Relaxed surfaces of Co3Al3Si (R-3m)

Miller indices refer to the conventional cell with roughly a = 7.9 Å, c = 5.0 Å. A slab's termination, or an adsorbate's site, needn't be the most stable one. Unless it was free, the lattice is the bulk crystal's, which may come from another functional.

A (01-12) slab (15 Al, 15 Co and 5 Si atoms, net moment 6.5 μB), relaxed in r2SCAN:
35
Lattice="4.8054 0 0 0 7.8256 0 0 0 25.5602" pbc="T T F"
Al 2.809 2.245 7.052
Co 0.41 1.75 7.233
Co 2.622 0.062 8.121
Al 0.014 3.898 8.091
Si 0.146 7.664 8.3
Al 1.705 5.877 9.242
Co 4.091 5.822 9.345
Al 1.549 1.869 9.375
Co 3.948 2.028 9.437
Co 0.86 3.934 10.435
Si 3.222 3.932 10.449
Al 3.272 7.82 10.466
Co 2.428 1.954 11.645
Al 0.077 5.882 11.607
Co 2.473 5.869 11.639
Al 0.032 1.997 11.65
Co 4.075 0 12.78
Al 1.672 3.919 12.78
Si 1.672 7.824 12.78
Co 0.916 1.954 13.915
Al 3.312 1.997 13.91
Co 0.871 5.869 13.921
Al 3.267 5.882 13.953
Si 0.122 3.932 15.112
Co 2.484 3.934 15.125
Al 0.072 7.82 15.094
Co 4.201 2.028 16.123
Al 1.795 1.869 16.185
Co 4.058 5.822 16.215
Al 1.64 5.877 16.318
Si 3.198 7.664 17.261
Co 0.722 0.062 17.44
Al 3.33 3.898 17.469
Co 2.934 1.75 18.328
Al 0.535 2.245 18.508

A (11-23) slab (21 Al, 21 Co and 7 Si atoms, net moment 6.1 μB), relaxed in r2SCAN with the first 21 atoms held:
49
Lattice="4.8054 0 0 1.5667 11.9632 0 0 0 25.3434" pbc="T T F"
Al 4.805 3.839 10.784
Al 3.186 9.821 10.784
Co 5.589 9.821 10.784
Al 1.619 1.697 11.539
Co 4.022 1.697 11.539
Co 2.403 7.679 11.539
Si 4.805 7.679 11.539
Al 1.619 5.536 12.294
Co 4.022 5.536 12.294
Al 4.805 11.518 12.294
Co 0.836 3.394 13.049
Si 3.239 3.394 13.049
Al 1.619 9.376 13.049
Co 4.022 9.376 13.049
Co 2.455 1.252 13.804
Al 4.858 1.252 13.804
Al 3.239 7.233 13.804
Co 2.455 5.091 14.559
Al 4.858 5.091 14.559
Si 3.239 11.073 14.559
Co 5.641 11.073 14.559
Al 4.388 2.288 6.991
Co 1.991 2.743 7.267
Al 1.632 0.448 7.655
Al 4.702 10.213 8.438
Co 4.183 4.235 8.467
Si 1.703 4.416 8.688
Co 2.302 10.422 8.701
Al 1.574 8.159 9.205
Al 3.124 2.218 9.339
Co 0.724 2.032 9.354
Co 2.447 0.008 10.026
Al 3.25 6.006 9.959
Si 0.002 0.005 10.118
Co 0.827 6.025 10.072
Al 1.68 2.977 15.327
Co 2.439 8.976 15.303
Al 4.837 8.916 15.387
Co 0.965 0.797 15.956
Al 3.366 0.894 16.04
Si 1.574 6.868 15.955
Co 3.941 6.773 16.093
Co 0.933 4.767 16.799
Al 3.31 4.607 16.861
Al 1.685 10.641 16.884
Si 4.846 2.663 17.451
Co 2.364 2.456 17.624
Al 2.084 0.094 18.238
Co 4.478 0.599 18.174
